Relaxed structures from a DFT study of InCl3 adsorbed on bare RuAl(110)

They can include metastable forms and reference structures, such as a clean host or a free molecule. Learned potentials proposed many of the starting structures, and made any amorphous part.

A slab (Al32Cl3InRu32), relaxed in r2SCAN+rVV10 with the first 32 atoms held:
68
Lattice="11.9071 0 0 -5.9535 8.4196 0 0 0 27" pbc="T T F"
Al 1.488 0 5
Al 4.465 0 5
Al 7.442 0 5
Al 10.419 0 5
Ru 0 2.105 5
Ru 2.977 2.105 5
Ru 5.954 2.105 5
Ru 8.93 2.105 5
Al -1.488 4.21 5
Al 1.488 4.21 5
Al 4.465 4.21 5
Al 7.442 4.21 5
Ru -2.977 6.315 5
Ru 0 6.315 5
Ru 2.977 6.315 5
Ru 5.954 6.315 5
Ru 0 0 7.105
Ru 2.977 0 7.105
Ru 5.954 0 7.105
Ru 8.93 0 7.105
Al -1.488 2.105 7.105
Al 1.488 2.105 7.105
Al 4.465 2.105 7.105
Al 7.442 2.105 7.105
Ru -2.977 4.21 7.105
Ru 0 4.21 7.105
Ru 2.977 4.21 7.105
Ru 5.954 4.21 7.105
Al -4.465 6.315 7.105
Al -1.488 6.315 7.105
Al 1.488 6.315 7.105
Al 4.465 6.315 7.105
Al 1.478 0.001 9.188
Al 4.476 0.004 9.187
Al 7.424 0.001 9.163
Ru -0.007 2.096 9.208
Ru 2.981 2.101 9.196
Ru 5.958 2.109 9.199
Ru 8.932 2.11 9.201
Al -1.487 4.22 9.223
Al 1.478 4.205 9.19
Al 4.468 4.207 9.182
Al 7.45 4.217 9.185
Ru -2.977 6.323 9.186
Ru 0.004 6.313 9.191
Ru 2.978 6.308 9.198
Ru 5.949 6.323 9.198
Al 4.482 8.411 9.222
Al -1.483 6.378 11.247
Ru 2.971 0.019 11.256
Ru 5.969 0.008 11.291
Al 10.39 1.993 11.264
Al 1.483 2.134 11.273
Al 4.479 2.113 11.301
Al 7.471 2.106 11.307
Ru -0.03 4.225 11.349
Ru 2.978 4.206 11.271
Ru 5.97 4.213 11.267
Ru -2.962 4.252 11.348
Al -4.442 6.296 11.26
Al 1.463 6.282 11.301
Al 4.461 6.313 11.278
Ru 2.925 8.374 11.284
Ru -5.892 8.395 11.411
Cl -1.506 3.475 13.195
Cl 0.014 0.127 13.818
In 9.257 0.205 13.784
Cl 8.863 0.429 16.066

A slab (Al32Cl3InRu32), relaxed in r2SCAN+rVV10 with the first 32 atoms held:
68
Lattice="11.9071 0 0 -5.9535 8.4196 0 0 0 27" pbc="T T F"
Al 1.488 0 5
Al 4.465 0 5
Al 7.442 0 5
Al 10.419 0 5
Ru 0 2.105 5
Ru 2.977 2.105 5
Ru 5.954 2.105 5
Ru 8.93 2.105 5
Al -1.488 4.21 5
Al 1.488 4.21 5
Al 4.465 4.21 5
Al 7.442 4.21 5
Ru -2.977 6.315 5
Ru 0 6.315 5
Ru 2.977 6.315 5
Ru 5.954 6.315 5
Ru 0 0 7.105
Ru 2.977 0 7.105
Ru 5.954 0 7.105
Ru 8.93 0 7.105
Al -1.488 2.105 7.105
Al 1.488 2.105 7.105
Al 4.465 2.105 7.105
Al 7.442 2.105 7.105
Ru -2.977 4.21 7.105
Ru 0 4.21 7.105
Ru 2.977 4.21 7.105
Ru 5.954 4.21 7.105
Al -4.465 6.315 7.105
Al -1.488 6.315 7.105
Al 1.488 6.315 7.105
Al 4.465 6.315 7.105
Al 1.507 0 9.18
Al 7.431 0.001 9.189
Al 10.403 0.01 9.181
Ru 0.004 2.102 9.201
Ru 2.98 2.106 9.213
Ru 5.952 2.104 9.201
Ru 8.925 2.108 9.202
Al -1.474 4.206 9.182
Al 1.487 4.216 9.225
Al 4.448 4.223 9.217
Al 7.45 4.214 9.162
Ru -2.979 6.314 9.181
Ru -0.001 6.312 9.184
Ru 2.98 6.314 9.189
Ru 5.955 6.335 9.195
Al -1.485 8.408 9.224
Al 4.478 2.207 11.243
Ru 8.94 4.178 11.25
Al -1.477 6.241 11.237
Al 1.467 6.378 11.24
Ru 8.91 0.028 11.277
Al 1.49 1.995 11.271
Al 7.402 2.124 11.331
Al 10.433 2.08 11.291
Ru 5.99 4.263 11.291
Al -4.412 6.297 11.294
Al 4.418 6.324 11.259
Ru -2.956 8.365 11.344
Ru 5.958 8.363 11.25
Ru 0.023 4.225 11.35
Ru 2.908 4.261 11.429
Ru -0.03 8.392 11.358
Cl 4.423 0.741 13.195
Cl 1.418 3.402 13.214
In 4.789 4.246 13.539
Cl 4.22 4.208 15.789

A slab (Al32Cl3InRu32), relaxed in r2SCAN+rVV10 with the first 32 atoms held:
68
Lattice="11.9071 0 0 -5.9535 8.4196 0 0 0 27" pbc="T T F"
Al 1.488 0 5
Al 4.465 0 5
Al 7.442 0 5
Al 10.419 0 5
Ru 0 2.105 5
Ru 2.977 2.105 5
Ru 5.954 2.105 5
Ru 8.93 2.105 5
Al -1.488 4.21 5
Al 1.488 4.21 5
Al 4.465 4.21 5
Al 7.442 4.21 5
Ru -2.977 6.315 5
Ru 0 6.315 5
Ru 2.977 6.315 5
Ru 5.954 6.315 5
Ru 0 0 7.105
Ru 2.977 0 7.105
Ru 5.954 0 7.105
Ru 8.93 0 7.105
Al -1.488 2.105 7.105
Al 1.488 2.105 7.105
Al 4.465 2.105 7.105
Al 7.442 2.105 7.105
Ru -2.977 4.21 7.105
Ru 0 4.21 7.105
Ru 2.977 4.21 7.105
Ru 5.954 4.21 7.105
Al -4.465 6.315 7.105
Al -1.488 6.315 7.105
Al 1.488 6.315 7.105
Al 4.465 6.315 7.105
Al 1.485 0.001 9.186
Al 4.467 0.003 9.161
Al 7.445 0.001 9.185
Al 10.418 0.008 9.163
Ru 0.004 2.113 9.199
Ru 2.974 2.111 9.21
Ru 5.958 2.112 9.209
Ru 8.927 2.115 9.198
Al -1.487 4.219 9.199
Al 1.492 4.219 9.21
Al 7.439 4.221 9.209
Ru -2.975 6.316 9.184
Ru -0.001 6.314 9.183
Ru 2.977 6.308 9.188
Ru 5.953 6.307 9.188
Al 4.465 4.21 9.271
Al 4.465 6.274 11.222
Al -4.467 6.392 11.246
Al 1.485 6.388 11.248
Al 1.495 1.992 11.294
Al 7.442 1.999 11.294
Al -1.492 2.156 11.275
Al 4.465 2.158 11.269
Ru 0.047 4.236 11.309
Ru 8.885 4.244 11.304
Al -1.483 6.238 11.268
Ru -2.913 8.4 11.265
Ru -0.058 8.404 11.265
Ru 3.025 8.415 11.267
Ru 5.9 8.417 11.265
Ru 2.879 4.249 11.453
Ru 6.057 4.242 11.463
Cl 1.318 3.416 13.258
Cl 7.615 3.431 13.263
In 4.461 4.465 13.542
Cl 4.445 4.358 15.851

A slab (Al32Cl3InRu32), relaxed in r2SCAN+rVV10 with the first 32 atoms held:
68
Lattice="11.9071 0 0 -5.9535 8.4196 0 0 0 27" pbc="T T F"
Al 1.488 0 5
Al 4.465 0 5
Al 7.442 0 5
Al 10.419 0 5
Ru 0 2.105 5
Ru 2.977 2.105 5
Ru 5.954 2.105 5
Ru 8.93 2.105 5
Al -1.488 4.21 5
Al 1.488 4.21 5
Al 4.465 4.21 5
Al 7.442 4.21 5
Ru -2.977 6.315 5
Ru 0 6.315 5
Ru 2.977 6.315 5
Ru 5.954 6.315 5
Ru 0 0 7.105
Ru 2.977 0 7.105
Ru 5.954 0 7.105
Ru 8.93 0 7.105
Al -1.488 2.105 7.105
Al 1.488 2.105 7.105
Al 4.465 2.105 7.105
Al 7.442 2.105 7.105
Ru -2.977 4.21 7.105
Ru 0 4.21 7.105
Ru 2.977 4.21 7.105
Ru 5.954 4.21 7.105
Al -4.465 6.315 7.105
Al -1.488 6.315 7.105
Al 1.488 6.315 7.105
Al 4.465 6.315 7.105
Al 1.507 0 9.163
Al 10.402 0.009 9.223
Ru -0.001 2.111 9.198
Ru 2.972 2.107 9.191
Ru 5.954 2.097 9.186
Ru 8.935 2.098 9.198
Al -1.491 4.213 9.182
Al 1.499 4.215 9.19
Al 4.464 4.2 9.223
Al 7.434 4.203 9.185
Ru -2.981 6.31 9.199
Ru -0.004 6.319 9.197
Ru 2.984 6.323 9.207
Ru 5.952 6.31 9.2
Al -1.499 8.415 9.187
Al 1.499 8.419 9.189
Al 4.46 2.042 11.246
Ru 0.052 0.045 11.284
Al -1.484 2.106 11.278
Al 1.513 2.137 11.3
Al 7.419 2.123 11.26
Ru -0.002 4.214 11.271
Ru 3.007 4.194 11.349
Ru 5.94 4.168 11.348
Ru 8.914 4.206 11.267
Al -1.503 6.307 11.302
Al 1.494 6.285 11.273
Al 7.413 6.314 11.307
Al 4.494 6.426 11.262
Ru -2.992 8.412 11.291
Ru 0.007 8.4 11.256
Ru 8.868 0.024 11.412
Cl 4.482 4.942 13.195
In 5.627 8.211 13.784
Cl 2.961 8.287 13.818
Cl 6.011 7.973 16.066

A slab (Al32Cl3InRu32), relaxed in r2SCAN+rVV10 with the first 32 atoms held:
68
Lattice="11.9071 0 0 -5.9535 8.4196 0 0 0 27" pbc="T T F"
Al 1.488 0 5
Al 4.465 0 5
Al 7.442 0 5
Al 10.419 0 5
Ru 0 2.105 5
Ru 2.977 2.105 5
Ru 5.954 2.105 5
Ru 8.93 2.105 5
Al -1.488 4.21 5
Al 1.488 4.21 5
Al 4.465 4.21 5
Al 7.442 4.21 5
Ru -2.977 6.315 5
Ru 0 6.315 5
Ru 2.977 6.315 5
Ru 5.954 6.315 5
Ru 0 0 7.105
Ru 2.977 0 7.105
Ru 5.954 0 7.105
Ru 8.93 0 7.105
Al -1.488 2.105 7.105
Al 1.488 2.105 7.105
Al 4.465 2.105 7.105
Al 7.442 2.105 7.105
Ru -2.977 4.21 7.105
Ru 0 4.21 7.105
Ru 2.977 4.21 7.105
Ru 5.954 4.21 7.105
Al -4.465 6.315 7.105
Al -1.488 6.315 7.105
Al 1.488 6.315 7.105
Al 4.465 6.315 7.105
Ru 0.004 2.096 9.199
Ru 2.973 2.098 9.209
Ru 5.956 2.099 9.21
Ru 8.927 2.097 9.198
Al -1.487 4.202 9.164
Al 1.485 4.209 9.185
Al 4.463 4.207 9.161
Al 7.446 4.209 9.186
Ru -2.977 6.323 9.188
Ru 0 6.321 9.188
Ru 2.978 6.315 9.183
Ru 5.952 6.314 9.184
Al -4.463 8.408 9.209
Al 1.485 8.41 9.21
Al 4.464 8.41 9.199
Al 4.466 0 9.27
Al 1.492 6.243 11.248
Al 7.443 6.238 11.246
Al -1.488 6.356 11.223
Al 4.465 2.053 11.27
Al 10.423 2.054 11.275
Al 1.488 2.211 11.294
Al 7.437 2.217 11.294
Ru -2.923 4.213 11.265
Ru -0.048 4.215 11.267
Ru 3.034 4.226 11.265
Ru 5.89 4.229 11.265
Al 4.46 6.391 11.268
Ru -5.91 8.386 11.304
Ru 2.931 8.393 11.31
Ru -3.08 8.387 11.462
Ru 0.098 8.381 11.454
Cl 1.315 0.78 13.262
Cl 7.614 0.791 13.258
In -1.485 8.164 13.543
Cl -1.483 8.271 15.853

A slab (Al32Cl3InRu32), relaxed in r2SCAN+rVV10 with the first 32 atoms held:
68
Lattice="11.9071 0 0 -5.9535 8.4196 0 0 0 27" pbc="T T F"
Al 1.488 0 5
Al 4.465 0 5
Al 7.442 0 5
Al 10.419 0 5
Ru 0 2.105 5
Ru 2.977 2.105 5
Ru 5.954 2.105 5
Ru 8.93 2.105 5
Al -1.488 4.21 5
Al 1.488 4.21 5
Al 4.465 4.21 5
Al 7.442 4.21 5
Ru -2.977 6.315 5
Ru 0 6.315 5
Ru 2.977 6.315 5
Ru 5.954 6.315 5
Ru 0 0 7.105
Ru 2.977 0 7.105
Ru 5.954 0 7.105
Ru 8.93 0 7.105
Al -1.488 2.105 7.105
Al 1.488 2.105 7.105
Al 4.465 2.105 7.105
Al 7.442 2.105 7.105
Ru -2.977 4.21 7.105
Ru 0 4.21 7.105
Ru 2.977 4.21 7.105
Ru 5.954 4.21 7.105
Al -4.465 6.315 7.105
Al -1.488 6.315 7.105
Al 1.488 6.315 7.105
Al 4.465 6.315 7.105
Al 1.479 -0.001 9.187
Al 7.432 0.008 9.217
Al 10.431 0.006 9.166
Ru 0.001 2.111 9.188
Ru 2.983 2.103 9.196
Ru 5.951 2.1 9.191
Ru 8.931 2.114 9.192
Al -1.478 4.211 9.204
Al 1.502 4.201 9.221
Al 4.454 4.213 9.235
Al 7.429 4.211 9.189
Ru -2.982 6.315 9.187
Ru 0.004 6.322 9.192
Ru 2.973 6.311 9.2
Ru 5.952 6.311 9.191
Al -1.476 8.413 9.192
Al 1.498 2.035 11.244
Al 4.445 2.051 11.234
Al 4.445 6.346 11.25
Al 1.516 6.404 11.236
Ru 11.887 0.005 11.283
Ru 8.981 0.055 11.294
Al 7.429 2.103 11.253
Al -1.464 2.179 11.289
Ru 0.072 4.189 11.321
Ru 5.929 4.232 11.336
Ru 8.893 4.223 11.269
Al -1.478 6.239 11.252
Al 7.398 6.3 11.296
Ru -2.975 8.354 11.251
Ru -0.066 8.408 11.404
Ru 2.96 4.196 11.495
Cl 4.576 3.419 13.221
Cl 1.38 5.016 13.266
In 2.18 8.279 13.729
Cl -0.38 8.389 13.832

A slab (Al32Cl3InRu32), relaxed in rev-vdW-DF2 with the first 32 atoms held:
68
Lattice="11.9714 0 0 -5.9857 8.465 0 0 0 27.1458" pbc="T T F"
Al 1.496 0 5.027
Al 4.489 0 5.027
Al 7.482 0 5.027
Al 10.475 0 5.027
Ru 0 2.116 5.027
Ru 2.993 2.116 5.027
Ru 5.986 2.116 5.027
Ru 8.978 2.116 5.027
Al -1.496 4.233 5.027
Al 1.496 4.233 5.027
Al 4.489 4.233 5.027
Al 7.482 4.233 5.027
Ru -2.993 6.349 5.027
Ru 0 6.349 5.027
Ru 2.993 6.349 5.027
Ru 5.986 6.349 5.027
Ru 0 0 7.143
Ru 2.993 0 7.143
Ru 5.986 0 7.143
Ru 8.978 0 7.143
Al -1.496 2.116 7.143
Al 1.496 2.116 7.143
Al 4.489 2.116 7.143
Al 7.482 2.116 7.143
Ru -2.993 4.233 7.143
Ru 0 4.233 7.143
Ru 2.993 4.233 7.143
Ru 5.986 4.233 7.143
Al -4.489 6.349 7.143
Al -1.496 6.349 7.143
Al 1.496 6.349 7.143
Al 4.489 6.349 7.143
Al 10.485 0.005 9.21
Ru 0.001 2.123 9.239
Ru 2.998 2.115 9.243
Ru 5.983 2.111 9.238
Ru 8.979 2.127 9.241
Al 7.466 4.234 9.234
Ru -2.997 6.346 9.237
Ru 2.99 6.343 9.246
Ru 5.985 6.344 9.239
Ru 0.003 6.354 9.238
Al -4.499 8.464 9.227
Al -1.481 8.457 9.237
Al 7.472 0.008 9.258
Al -1.483 4.233 9.251
Al 1.513 4.223 9.27
Al 4.476 4.236 9.283
Ru 11.952 0.006 11.321
Ru 9.022 0.054 11.34
Al 1.511 2.046 11.328
Al 4.467 2.051 11.304
Al 7.467 2.119 11.33
Ru 8.942 4.247 11.311
Al -1.481 6.276 11.339
Al 1.522 6.439 11.3
Al 4.469 6.383 11.324
Ru -2.997 8.397 11.292
Al -1.475 2.186 11.374
Ru 0.073 4.208 11.368
Ru 5.96 4.258 11.381
Al 7.436 6.335 11.385
Ru -0.055 8.455 11.448
Ru 2.981 4.218 11.541
Cl 4.614 3.462 13.291
Cl 1.389 5.017 13.331
In 2.317 8.312 13.86
Cl -0.323 8.439 13.866

A slab (Al32Cl3InRu32), relaxed in vdW-DF2 with the first 32 atoms held:
68
Lattice="12.2309 0 0 -6.1155 8.6486 0 0 0 27.7344" pbc="T T F"
Al 1.528 0 5.136
Al 4.586 0 5.136
Al 7.644 0 5.136
Al 10.702 0 5.136
Ru 0 2.162 5.136
Ru 3.058 2.162 5.136
Ru 6.116 2.162 5.136
Ru 9.173 2.162 5.136
Al -1.529 4.324 5.136
Al 1.529 4.324 5.136
Al 4.586 4.324 5.136
Al 7.644 4.324 5.136
Ru -3.058 6.487 5.136
Ru 0 6.487 5.136
Ru 3.058 6.487 5.136
Ru 6.116 6.487 5.136
Ru 0 0 7.298
Ru 3.058 0 7.298
Ru 6.116 0 7.298
Ru 9.173 0 7.298
Al -1.528 2.162 7.298
Al 1.529 2.162 7.298
Al 4.586 2.162 7.298
Al 7.644 2.162 7.298
Ru -3.058 4.324 7.298
Ru 0 4.324 7.298
Ru 3.058 4.324 7.298
Ru 6.116 4.324 7.298
Al -4.586 6.487 7.298
Al -1.528 6.487 7.298
Al 1.529 6.487 7.298
Al 4.586 6.487 7.298
Al 1.518 0.002 9.422
Al 10.71 0.005 9.411
Ru 0 2.17 9.431
Ru 3.066 2.167 9.447
Ru 6.112 2.157 9.443
Ru 9.173 2.175 9.434
Al -1.512 4.326 9.449
Al 7.625 4.329 9.436
Ru -3.061 6.486 9.43
Ru 0.005 6.494 9.441
Ru 3.051 6.479 9.449
Ru 6.116 6.482 9.431
Al -1.509 8.641 9.437
Al 7.635 0.01 9.457
Al 1.545 4.314 9.47
Al 4.574 4.329 9.482
Al 4.56 2.075 11.55
Al 4.57 6.529 11.548
Al 1.557 6.589 11.546
Ru -3.067 8.571 11.535
Ru 12.211 0.005 11.57
Ru 9.209 0.061 11.601
Al 1.541 2.083 11.558
Al -1.504 2.233 11.606
Al 7.631 2.175 11.559
Ru 0.067 4.288 11.608
Ru 9.144 4.337 11.557
Ru 6.089 4.366 11.621
Al -1.513 6.411 11.573
Al 7.596 6.466 11.624
Ru -0.045 8.637 11.703
Ru 3.042 4.314 11.77
Cl 4.695 3.409 13.613
Cl 1.439 5.205 13.679
Cl -0.252 8.614 14.218
In 2.502 8.507 14.306
